Relaxed crystal structures

LiLa2AsO6 (C2/m), relaxed in r2SCAN:
{"group": "C2/m", "cell": {"a": 9.417, "b": 5.419, "c": 5.487, "beta": 125.41}, "sites": [["Li", "2a", 0, 0, 0], ["La", "4i", 0.2501, 0, 0.7477], ["As", "2d", 0, 0.5, 0.5], ["O", "4i", 0.2648, 0, 0.2065], ["O", "8j", 0.0307, 0.2623, 0.2972]]}

LaMnAsO6 (P312), relaxed in r2SCAN:
{"group": "P312", "cell": {"a": 4.936, "c": 5.219}, "sites": [["La", "1a", 0, 0, 0], ["Mn", "1d", "1/3", "2/3", 0.5], ["As", "1f", "2/3", "1/3", 0.5], ["O", "6l", 0.3834, 0.0088, 0.3006]]}

LaPtAsO6 (P312), relaxed in r2SCAN:
{"group": "P312", "cell": {"a": 5.097, "c": 5.189}, "sites": [["La", "1a", 0, 0, 0], ["Pt", "1d", "1/3", "2/3", 0.5], ["As", "1f", "2/3", "1/3", 0.5], ["O", "6l", 0.38, 0.0237, 0.2985]]}

LaNiAsO6 (P312), relaxed in r2SCAN:
{"group": "P312", "cell": {"a": 4.876, "c": 5.242}, "sites": [["La", "1a", 0, 0, 0], ["Ni", "1d", "1/3", "2/3", 0.5], ["As", "1f", "2/3", "1/3", 0.5], ["O", "6l", 0.3812, 0.0051, 0.3023]]}

LaTiAsO6 (P312), relaxed in r2SCAN:
{"group": "P312", "cell": {"a": 5.043, "c": 5.174}, "sites": [["La", "1a", 0, 0, 0], ["Ti", "1d", "1/3", "2/3", 0.5], ["As", "1f", "2/3", "1/3", 0.5], ["O", "6l", 0.3884, 0.0178, 0.2969]]}
